Relaxed structures from a DFT study of Si on C's site in SiC (P63mc)

They can include metastable forms and reference structures, such as a clean host or a free molecule. Learned potentials proposed many of the starting structures, and made any amorphous part.

A periodic cell (C199Si201), relaxed in DD-r2SCAN (15.1% exact exchange):
400
Lattice="15.3472 0 0 -7.6736 13.291 0 0 0 20.0951" pbc="T T T"
Si 4.604 2.659 -0.002
Si 10.742 2.659 -0.002
Si 0 5.319 0
Si -1.535 7.975 0
Si 1.534 7.975 0
Si 7.673 7.974 -0.002
Si -3.068 10.632 0
Si 0 10.633 0
Si 3.067 10.632 0
Si 0 0 1.861
C 3.147 0.001 1.884
C 6.161 0.003 1.881
C 9.185 0.003 1.881
C 12.2 0.001 1.884
C -1.575 2.725 1.884
C 1.574 2.725 1.884
C 4.608 2.661 1.885
C 7.673 2.661 1.883
C 10.739 2.661 1.885
C 0 5.326 1.886
C 3.083 5.335 1.881
C 6.141 5.315 1.883
C 9.206 5.315 1.883
C 12.264 5.335 1.881
C -1.535 7.975 1.885
C 1.534 7.975 1.885
C 4.595 7.954 1.881
C 7.673 7.97 1.885
C 10.752 7.954 1.881
C -6.101 10.565 1.884
C -3.061 10.628 1.886
C 0 10.633 1.885
C 3.061 10.628 1.886
C 6.101 10.565 1.884
Si 3.076 1.776 2.522
Si 6.143 1.774 2.512
Si 9.204 1.774 2.512
Si 12.271 1.776 2.522
Si 4.607 4.433 2.512
Si 7.673 4.431 2.511
Si 10.739 4.433 2.512
Si -1.56 4.47 2.512
Si 1.559 4.47 2.512
Si -3.07 7.089 2.513
Si 0 7.094 2.513
Si 3.069 7.089 2.513
Si 6.138 7.084 2.512
Si 9.209 7.084 2.512
Si -4.583 9.706 2.512
Si -1.53 9.744 2.513
Si 1.53 9.744 2.513
Si 4.582 9.706 2.512
Si 7.673 9.739 2.522
Si -3.023 12.407 2.512
Si 0 12.405 2.513
Si 3.023 12.407 2.512
Si 0 2.013 2.598
Si -5.93 12.285 2.598
Si 5.93 12.285 2.598
C 3.067 1.771 4.415
C 6.139 1.772 4.404
C 9.207 1.772 4.404
C 12.28 1.771 4.415
C -1.54 4.44 4.406
C 1.539 4.44 4.406
C 4.604 4.431 4.404
C 7.673 4.431 4.403
C 10.742 4.431 4.404
C -3.069 7.089 4.405
C 0 7.091 4.404
C 3.069 7.089 4.405
C 6.138 7.088 4.404
C 9.208 7.088 4.404
C -4.598 9.738 4.407
C -1.533 9.746 4.404
C 1.532 9.746 4.404
C 4.598 9.738 4.407
C 7.673 9.75 4.415
C -3.059 12.404 4.407
C 0 12.405 4.405
C 3.058 12.404 4.407
C 0 1.819 4.465
C -6.099 12.382 4.465
C 6.098 12.382 4.465
Si 0 0 5.01
Si 6.144 0.001 5.029
Si 9.203 0.001 5.029
Si 4.605 2.659 5.027
Si 7.673 2.659 5.025
Si 10.741 2.659 5.027
Si -3.073 5.32 5.029
Si 0 5.321 5.026
Si 3.072 5.32 5.029
Si 6.139 5.316 5.025
Si 9.207 5.316 5.025
Si -4.603 7.97 5.029
Si -1.535 7.975 5.026
Si 1.534 7.975 5.026
Si 4.602 7.97 5.029
Si 7.673 7.973 5.027
Si -3.066 10.631 5.026
Si 0 10.633 5.026
Si 3.065 10.631 5.026
Si 3.089 0 5.053
Si 12.257 0 5.053
Si -1.545 2.676 5.053
Si 1.545 2.676 5.053
Si -6.129 10.615 5.053
Si 6.129 10.615 5.053
C 0 0 6.904
C 3.079 0.004 6.928
C 6.14 0.002 6.912
C 9.206 0.002 6.912
C 12.268 0.004 6.928
C 1.542 2.665 6.928
C 4.606 2.66 6.912
C 7.673 2.659 6.909
C 10.74 2.66 6.912
C 13.805 2.665 6.928
C 0 5.318 6.91
C 3.071 5.317 6.912
C 6.139 5.316 6.909
C 9.208 5.316 6.909
C 12.275 5.317 6.912
C -1.535 7.975 6.909
C 1.534 7.975 6.909
C 4.604 7.973 6.912
C 7.673 7.972 6.912
C 10.742 7.973 6.912
C -3.069 10.633 6.91
C 0 10.633 6.909
C 3.068 10.633 6.91
C 6.137 10.623 6.928
C 9.21 10.623 6.928
Si 1.535 0.887 7.541
Si 4.609 0.89 7.547
Si 7.673 0.888 7.54
Si 10.737 0.89 7.547
Si 13.811 0.887 7.541
Si 0 3.547 7.545
Si 3.075 3.547 7.547
Si 6.14 3.545 7.538
Si 9.206 3.545 7.538
Si 12.272 3.547 7.547
Si -1.536 6.203 7.538
Si 1.535 6.203 7.538
Si 4.605 6.202 7.54
Si 7.673 6.201 7.538
Si 10.742 6.202 7.54
Si -3.07 8.86 7.538
Si 0 8.861 7.537
Si 3.069 8.86 7.538
Si 6.139 8.854 7.547
Si 9.208 8.854 7.547
Si -4.602 11.518 7.545
Si -1.534 11.52 7.538
Si 1.534 11.52 7.538
Si 4.601 11.518 7.545
Si 7.673 11.518 7.541
C 1.534 0.886 9.429
C 4.607 0.889 9.433
C 7.673 0.887 9.428
C 10.74 0.889 9.433
C 13.812 0.886 9.429
C 0 3.546 9.431
C 3.073 3.546 9.433
C 6.14 3.545 9.428
C 9.207 3.545 9.428
C 12.274 3.546 9.433
C -1.536 6.203 9.427
C 1.535 6.203 9.427
C 4.605 6.202 9.428
C 7.673 6.201 9.428
C 10.742 6.202 9.428
C -3.07 8.86 9.427
C 0 8.861 9.427
C 3.069 8.86 9.427
C 6.139 8.857 9.433
C 9.208 8.857 9.433
C -4.603 11.518 9.431
C -1.534 11.52 9.427
C 1.534 11.52 9.427
C 4.602 11.518 9.431
C 7.673 11.519 9.429
Si 0 0 10.048
Si 3.071 0.001 10.048
Si 6.14 0.001 10.049
Si 9.206 0.001 10.049
Si 12.276 0.001 10.048
Si -1.536 2.659 10.048
Si 1.536 2.659 10.048
Si 7.673 2.659 10.049
Si -3.071 5.318 10.049
Si 0 5.318 10.048
Si 3.07 5.318 10.049
Si 6.139 5.316 10.049
Si 9.207 5.316 10.049
Si -4.604 7.973 10.049
Si -1.535 7.975 10.047
Si 1.534 7.975 10.047
Si 4.603 7.973 10.049
Si -6.139 10.632 10.048
Si -3.068 10.632 10.048
Si 0 10.633 10.047
Si 3.068 10.632 10.048
Si 6.138 10.632 10.048
Si 4.607 2.66 10.051
Si 10.74 2.66 10.051
Si 7.673 7.972 10.051
C 0 0 11.929
C 3.071 0 11.93
C 6.14 0 11.931
C 9.206 0 11.931
C 12.276 0 11.93
C -1.536 2.66 11.93
C 1.535 2.66 11.93
C 4.606 2.659 11.933
C 7.673 2.659 11.932
C 10.741 2.659 11.933
C -3.071 5.318 11.931
C 0 5.319 11.929
C 3.07 5.318 11.931
C 6.139 5.316 11.932
C 9.208 5.316 11.932
C -4.604 7.973 11.931
C -1.535 7.975 11.931
C 1.534 7.975 11.931
C 4.603 7.973 11.931
C 7.673 7.973 11.933
C -6.139 10.632 11.93
C -3.068 10.632 11.929
C 0 10.633 11.931
C 3.067 10.632 11.929
C 6.138 10.632 11.93
Si 0 1.773 12.554
Si 3.071 1.773 12.556
Si 6.139 1.772 12.56
Si 9.207 1.772 12.56
Si 12.276 1.773 12.556
Si -1.535 4.433 12.555
Si 1.534 4.433 12.555
Si 4.604 4.431 12.56
Si 7.673 4.431 12.56
Si 10.743 4.431 12.56
Si -3.069 7.089 12.56
Si 0 7.09 12.559
Si 3.068 7.089 12.56
Si 6.138 7.088 12.56
Si 9.209 7.088 12.56
Si -4.602 9.746 12.555
Si -1.534 9.746 12.559
Si 1.534 9.746 12.559
Si 4.602 9.746 12.555
Si 7.673 9.745 12.556
Si -6.139 12.405 12.554
Si -3.067 12.404 12.555
Si 0 12.404 12.56
Si 3.067 12.404 12.555
Si 6.138 12.405 12.554
C 0 1.774 14.441
C 3.07 1.773 14.444
C 6.139 1.772 14.449
C 9.207 1.772 14.449
C 12.276 1.773 14.444
C -1.535 4.436 14.442
C 1.534 4.436 14.442
C 4.604 4.431 14.449
C 7.673 4.431 14.449
C 10.743 4.431 14.449
C -3.069 7.089 14.448
C 0 7.09 14.449
C 3.068 7.089 14.448
C 6.138 7.088 14.449
C 9.209 7.088 14.449
C -4.6 9.745 14.442
C -1.534 9.746 14.449
C 1.533 9.746 14.449
C 4.599 9.745 14.442
C 7.673 9.746 14.444
C -6.138 12.404 14.441
C -3.065 12.402 14.442
C 0 12.404 14.448
C 3.065 12.402 14.442
C 6.137 12.404 14.441
Si 0 0 15.057
Si 6.14 -0.001 15.068
Si 9.207 -0.001 15.068
Si -1.535 2.665 15.055
Si 1.535 2.665 15.055
Si 4.604 2.659 15.068
Si 7.673 2.659 15.07
Si 10.742 2.659 15.068
Si -3.069 5.318 15.068
Si 0 5.319 15.067
Si 3.069 5.318 15.068
Si 6.139 5.317 15.07
Si 9.208 5.317 15.07
Si -4.603 7.974 15.068
Si -1.535 7.975 15.07
Si 1.534 7.975 15.07
Si 4.602 7.974 15.068
Si 7.673 7.974 15.068
Si -6.134 10.629 15.055
Si -3.068 10.632 15.067
Si 0 10.632 15.07
Si 3.067 10.632 15.067
Si 6.133 10.629 15.055
Si -4.599 13.288 15.055
Si 4.598 13.288 15.055
C 0 0 16.943
C -1.537 2.671 16.932
C 1.536 2.671 16.932
C -6.129 10.625 16.932
C 6.129 10.625 16.932
C -4.592 13.287 16.932
C 4.592 13.287 16.932
C 6.141 -0.001 16.951
C 9.206 -0.001 16.951
C 4.605 2.659 16.951
C 7.673 2.659 16.953
C 10.742 2.659 16.951
C -3.07 5.319 16.951
C 0 5.319 16.952
C 3.069 5.319 16.951
C 6.139 5.316 16.953
C 9.208 5.316 16.953
C -4.603 7.974 16.951
C -1.534 7.975 16.954
C 1.534 7.975 16.954
C 4.602 7.974 16.951
C 7.673 7.974 16.951
C -3.068 10.632 16.952
C 0 10.632 16.954
C 3.067 10.632 16.952
Si 1.56 0.901 17.534
Si 13.787 0.901 17.534
Si 7.673 11.49 17.534
Si 4.608 0.886 17.578
Si 7.673 0.887 17.58
Si 10.739 0.886 17.578
Si 0 3.546 17.573
Si 3.071 3.548 17.578
Si 6.139 3.545 17.582
Si 9.208 3.545 17.582
Si 12.275 3.548 17.578
Si -1.535 6.203 17.582
Si 1.535 6.203 17.582
Si 4.604 6.203 17.58
Si 7.673 6.202 17.582
Si 10.742 6.203 17.58
Si -3.069 8.86 17.582
Si 0 8.861 17.583
Si 3.069 8.86 17.582
Si 6.137 8.857 17.578
Si 9.21 8.857 17.578
Si -4.604 11.519 17.573
Si -1.534 11.519 17.582
Si 1.534 11.519 17.582
Si 4.603 11.519 17.573
C 1.575 0.91 19.402
C 13.772 0.91 19.402
C 7.673 11.472 19.402
C 4.61 0.887 19.469
C 7.673 0.888 19.468
C 10.737 0.887 19.469
C 0 3.545 19.468
C 3.072 3.549 19.469
C 6.139 3.545 19.472
C 9.208 3.545 19.472
C 12.274 3.549 19.469
C -1.535 6.203 19.473
C 1.535 6.203 19.473
C 4.605 6.202 19.468
C 7.673 6.202 19.472
C 10.741 6.202 19.468
C -3.069 8.86 19.473
C 0 8.861 19.474
C 3.069 8.86 19.473
C 6.136 8.856 19.469
C 9.211 8.856 19.469
C -4.604 11.519 19.468
C -1.534 11.519 19.473
C 1.534 11.519 19.473
C 4.603 11.519 19.468
Si 0 0 19.813
Si 3.077 -0.001 20.087
Si 6.143 0.001 20.092
Si 9.203 0.001 20.092
Si 12.27 -0.001 20.087
Si -1.538 2.666 20.087
Si 1.538 2.666 20.087
Si 7.673 2.659 20.093
Si -3.073 5.32 20.092
Si 3.073 5.32 20.092
Si 6.139 5.316 20.093
Si 9.207 5.316 20.093
Si -4.603 7.97 20.092
Si 4.602 7.97 20.092
Si -6.135 10.627 20.087
Si 6.134 10.627 20.087

A periodic cell (C199Si201, charge +1, net moment 1 μB), relaxed in r2SCAN:
400
Lattice="15.3893 0 0 -7.6947 13.3275 0 0 0 20.1545" pbc="T T T"
Si 0 10.662 -0.002
Si 7.694 13.302 1.848
C 3.164 0.003 1.888
C 6.181 0.004 1.886
C 9.208 0.004 1.886
C 12.225 0.003 1.888
C 1.571 2.7 1.883
C 4.623 2.67 1.889
C 7.694 2.671 1.887
C 10.766 2.67 1.889
C 13.818 2.7 1.883
C 0 5.332 1.889
C 3.09 5.34 1.884
C 6.158 5.333 1.888
C 9.231 5.333 1.888
C 12.299 5.34 1.884
C -1.538 7.994 1.889
C 1.538 7.994 1.889
C 4.61 7.979 1.885
C 7.694 7.999 1.891
C 10.779 7.98 1.885
C -6.128 10.613 1.887
C 6.126 10.612 1.887
C -3.068 10.659 1.891
C 0 10.661 1.889
C 3.067 10.658 1.891
Si 3.1 1.779 2.535
Si 6.164 1.779 2.52
Si 9.225 1.779 2.52
Si 12.288 1.778 2.535
Si 4.625 4.445 2.522
Si 7.694 4.444 2.52
Si 10.764 4.445 2.522
Si -1.559 4.482 2.526
Si 1.558 4.483 2.526
Si -3.074 7.109 2.524
Si 0 7.114 2.522
Si 3.074 7.109 2.524
Si 6.156 7.106 2.522
Si 9.232 7.106 2.522
Si -4.589 9.741 2.525
Si 4.588 9.741 2.525
Si -1.532 9.77 2.522
Si 1.531 9.77 2.522
Si 7.694 9.771 2.535
Si -3.021 12.44 2.522
Si 0 12.438 2.522
Si 3.02 12.44 2.522
Si 0 2.042 2.632
Si -5.92 12.336 2.623
Si 5.919 12.335 2.622
C 3.08 1.774 4.429
C 6.158 1.777 4.417
C 9.231 1.777 4.417
C 12.309 1.774 4.429
C -1.544 4.447 4.418
C 1.543 4.447 4.418
C 4.618 4.443 4.417
C 7.694 4.443 4.416
C 10.77 4.443 4.417
C -3.077 7.107 4.417
C 0 7.106 4.416
C 3.077 7.107 4.417
C 6.156 7.109 4.417
C 9.233 7.109 4.417
C -4.61 9.766 4.42
C -1.537 9.77 4.416
C 1.536 9.77 4.417
C 4.61 9.766 4.42
C 7.694 9.779 4.429
C -3.065 12.438 4.42
C 0 12.437 4.418
C 3.065 12.438 4.42
C 0 1.818 4.471
C -6.113 12.42 4.481
C 6.112 12.42 4.481
Si 6.163 0.001 5.047
Si 9.226 0.001 5.047
Si 4.624 2.668 5.046
Si 7.694 2.667 5.042
Si 10.764 2.667 5.046
Si 0 5.334 5.047
Si 3.085 5.334 5.047
Si 6.158 5.331 5.042
Si 9.231 5.331 5.042
Si 12.304 5.334 5.047
Si -1.539 7.995 5.043
Si 1.538 7.995 5.043
Si 4.616 7.99 5.046
Si 7.694 7.994 5.045
Si 10.773 7.99 5.046
Si -3.072 10.659 5.045
Si 0 10.661 5.043
Si 3.071 10.659 5.045
Si 7.694 13.317 5.039
Si 3.105 0.001 5.077
Si 12.283 0.001 5.077
Si 1.561 2.679 5.074
Si 13.828 2.679 5.074
Si 6.145 10.641 5.073
Si 9.244 10.641 5.073
C 0 -0.001 6.926
C 6.158 0.001 6.933
C 9.231 0.001 6.933
C 1.545 2.669 6.947
C 4.62 2.667 6.933
C 7.694 2.666 6.93
C 10.769 2.667 6.933
C 13.844 2.669 6.947
C 0 5.33 6.931
C 3.079 5.331 6.932
C 6.156 5.331 6.93
C 9.233 5.331 6.93
C 12.31 5.331 6.932
C -4.617 7.994 6.932
C -1.539 7.995 6.929
C 1.538 7.995 6.929
C 4.616 7.994 6.932
C 7.694 7.995 6.933
C -3.077 10.661 6.931
C 0 10.661 6.93
C 3.076 10.661 6.931
C 6.153 10.653 6.948
C 9.236 10.653 6.948
C 3.089 0.003 6.951
C 12.3 0.003 6.951
Si 1.542 0.887 7.568
Si 4.625 0.892 7.573
Si 7.694 0.89 7.564
Si 10.764 0.892 7.573
Si 13.847 0.887 7.568
Si 0 3.557 7.569
Si 3.086 3.557 7.571
Si 6.158 3.556 7.563
Si 9.231 3.556 7.563
Si 12.303 3.557 7.571
Si -1.54 6.22 7.562
Si 1.54 6.22 7.562
Si 4.618 6.219 7.564
Si 7.694 6.218 7.563
Si 10.771 6.219 7.564
Si -3.077 8.883 7.563
Si 0 8.885 7.562
Si 3.077 8.883 7.563
Si 6.155 8.877 7.571
Si 9.233 8.877 7.571
Si -4.612 11.548 7.571
Si 4.612 11.548 7.571
Si 7.694 11.546 7.568
Si -1.537 11.551 7.563
Si 1.537 11.551 7.563
C 1.539 0.888 9.458
C 4.62 0.891 9.462
C 7.694 0.89 9.457
C 10.769 0.891 9.462
C 13.85 0.888 9.458
C 0 3.555 9.458
C 3.081 3.555 9.46
C 6.157 3.555 9.456
C 9.232 3.555 9.456
C 12.308 3.555 9.46
C -1.54 6.219 9.455
C 1.539 6.219 9.455
C 4.617 6.219 9.456
C 7.694 6.219 9.456
C 10.772 6.219 9.456
C -3.078 8.884 9.455
C 0 8.885 9.455
C 3.077 8.884 9.455
C 6.156 8.881 9.461
C 9.233 8.881 9.461
C -4.615 11.549 9.46
C 4.615 11.549 9.46
C -1.538 11.551 9.456
C 1.538 11.551 9.456
C 7.694 11.55 9.458
Si 0 0 10.08
Si 3.08 0 10.08
Si 6.158 0 10.081
Si 9.231 0 10.081
Si 12.309 0 10.08
Si -1.54 2.666 10.079
Si 1.54 2.666 10.079
Si 4.62 2.667 10.083
Si 7.694 2.666 10.08
Si 10.769 2.667 10.083
Si -3.079 5.332 10.08
Si 0 5.333 10.078
Si 3.079 5.332 10.08
Si 6.156 5.331 10.08
Si 9.233 5.331 10.08
Si -4.616 7.995 10.08
Si -1.539 7.996 10.078
Si 1.538 7.996 10.078
Si 4.616 7.995 10.08
Si 7.694 7.993 10.082
Si -6.155 10.66 10.08
Si -3.076 10.661 10.079
Si 0 10.662 10.079
Si 3.075 10.661 10.079
Si 6.154 10.66 10.08
C 0 0 11.964
C 3.079 0 11.965
C 6.157 0 11.967
C 9.232 0 11.967
C 12.31 0 11.965
C -1.54 2.667 11.965
C 1.54 2.667 11.965
C 4.618 2.667 11.968
C 7.694 2.666 11.968
C 10.77 2.667 11.968
C -3.079 5.332 11.966
C 0 5.333 11.964
C 3.079 5.332 11.966
C 6.156 5.331 11.967
C 9.233 5.331 11.967
C -4.616 7.995 11.966
C -1.539 7.996 11.966
C 1.538 7.996 11.966
C 4.616 7.995 11.966
C 7.694 7.995 11.968
C -6.155 10.661 11.965
C -3.076 10.661 11.964
C 0 10.662 11.966
C 3.076 10.661 11.964
C 6.155 10.661 11.965
Si 0 1.778 12.59
Si 3.08 1.778 12.593
Si 6.157 1.777 12.597
Si 9.232 1.777 12.597
Si 12.309 1.778 12.593
Si -1.539 4.446 12.592
Si 1.539 4.446 12.592
Si 4.617 4.444 12.597
Si 7.694 4.443 12.597
Si 10.772 4.444 12.597
Si -3.077 7.109 12.596
Si 0 7.109 12.595
Si 3.077 7.109 12.596
Si 6.155 7.108 12.597
Si 9.234 7.108 12.597
Si -4.614 9.772 12.592
Si -1.538 9.773 12.596
Si 1.538 9.773 12.596
Si 4.614 9.772 12.592
Si 7.694 9.772 12.593
Si -6.155 12.439 12.591
Si -3.075 12.438 12.592
Si 0 12.438 12.597
Si 3.075 12.438 12.592
Si 6.155 12.439 12.591
C 0 1.779 14.483
C 3.079 1.778 14.486
C 6.156 1.777 14.492
C 9.233 1.777 14.492
C 12.31 1.778 14.486
C -1.539 4.448 14.484
C 1.539 4.448 14.484
C 4.617 4.444 14.492
C 7.694 4.443 14.492
C 10.772 4.444 14.492
C -3.077 7.109 14.491
C 0 7.11 14.491
C 3.077 7.109 14.491
C 6.155 7.108 14.492
C 9.234 7.108 14.492
C -4.612 9.772 14.485
C -1.538 9.773 14.491
C 1.537 9.773 14.491
C 4.612 9.772 14.485
C 7.694 9.773 14.486
C -6.154 12.439 14.484
C -3.073 12.437 14.484
C 0 12.438 14.491
C 3.073 12.437 14.484
C 6.154 12.439 14.484
Si 0 0.001 15.098
Si 6.157 -0.001 15.111
Si 9.232 -0.001 15.111
Si -1.54 2.673 15.096
Si 1.54 2.673 15.096
Si 4.618 2.666 15.11
Si 7.694 2.666 15.113
Si 10.771 2.666 15.11
Si -3.078 5.333 15.11
Si 0 5.334 15.109
Si 3.078 5.333 15.11
Si 6.156 5.332 15.113
Si 9.233 5.332 15.113
Si -4.616 7.997 15.111
Si -1.539 7.997 15.113
Si 1.538 7.997 15.113
Si 4.615 7.997 15.111
Si 7.694 7.997 15.111
Si -6.15 10.659 15.097
Si -3.076 10.661 15.109
Si 0 10.662 15.113
Si 3.075 10.661 15.11
Si 6.15 10.659 15.097
Si -4.61 13.325 15.097
Si 4.609 13.325 15.097
C 0 0.001 16.993
C 6.158 0 17.001
C 9.231 0 17.001
C -1.542 2.679 16.98
C 1.541 2.679 16.98
C 4.618 2.667 17.001
C 7.694 2.667 17.003
C 10.771 2.667 17.001
C -3.078 5.334 17.001
C 0 5.333 17
C 3.078 5.334 17.001
C 6.156 5.332 17.003
C 9.233 5.332 17.003
C -4.615 7.996 17.002
C -1.539 7.997 17.004
C 1.538 7.997 17.004
C 4.615 7.996 17.002
C 7.694 7.997 17.001
C -6.145 10.655 16.982
C -3.076 10.661 17.001
C 0 10.662 17.004
C 3.075 10.661 17.001
C 6.145 10.655 16.982
C -4.604 13.323 16.98
C 4.603 13.323 16.98
Si 1.567 0.904 17.577
Si 4.623 0.89 17.626
Si 7.694 0.89 17.63
Si 10.766 0.89 17.626
Si 13.822 0.904 17.577
Si 0 3.556 17.618
Si 3.081 3.558 17.625
Si 6.156 3.556 17.631
Si 9.232 3.556 17.632
Si 12.308 3.558 17.625
Si -1.539 6.221 17.63
Si 1.539 6.221 17.63
Si 4.617 6.22 17.629
Si 7.694 6.221 17.632
Si 10.771 6.22 17.629
Si -3.077 8.885 17.631
Si 0 8.886 17.633
Si 3.076 8.885 17.631
Si 6.153 8.882 17.626
Si 9.235 8.882 17.626
Si 7.694 11.521 17.578
Si -4.614 11.551 17.621
Si -1.538 11.551 17.631
Si 1.537 11.551 17.631
Si 4.613 11.55 17.621
C 1.582 0.912 19.455
C 4.624 0.89 19.525
C 7.694 0.892 19.525
C 10.765 0.89 19.525
C 13.807 0.912 19.455
C 0 3.554 19.522
C 3.081 3.559 19.525
C 6.156 3.557 19.529
C 9.233 3.557 19.529
C 12.308 3.558 19.525
C -1.539 6.22 19.529
C 1.539 6.22 19.529
C 4.618 6.22 19.526
C 7.694 6.223 19.53
C 10.771 6.22 19.526
C -3.077 8.885 19.53
C 0 8.885 19.531
C 3.076 8.885 19.53
C 6.153 8.883 19.526
C 9.236 8.883 19.526
C 7.694 11.506 19.459
C -4.614 11.552 19.524
C -1.538 11.552 19.53
C 1.537 11.552 19.53
C 4.614 11.552 19.524
Si 0 0.007 19.848
Si 3.091 -0.001 20.14
Si 6.162 0.002 20.149
Si 9.226 0.002 20.149
Si 12.298 -0.001 20.14
Si -1.542 2.672 20.131
Si 1.542 2.672 20.131
Si 4.619 2.667 20.15
Si 10.769 2.667 20.15
Si -3.081 5.335 20.146
Si 0 5.333 20.147
Si 3.08 5.335 20.146
Si -4.614 7.994 20.148
Si 4.613 7.994 20.148
Si -6.148 10.66 20.14
Si 6.148 10.66 20.14
Si 7.694 2.668 20.151
Si 6.156 5.333 20.151
Si 9.232 5.333 20.151
Si -1.538 7.997 20.151
Si 1.538 7.997 20.151
Si 7.694 7.999 20.152
Si -3.073 10.661 20.151
Si 3.073 10.661 20.151
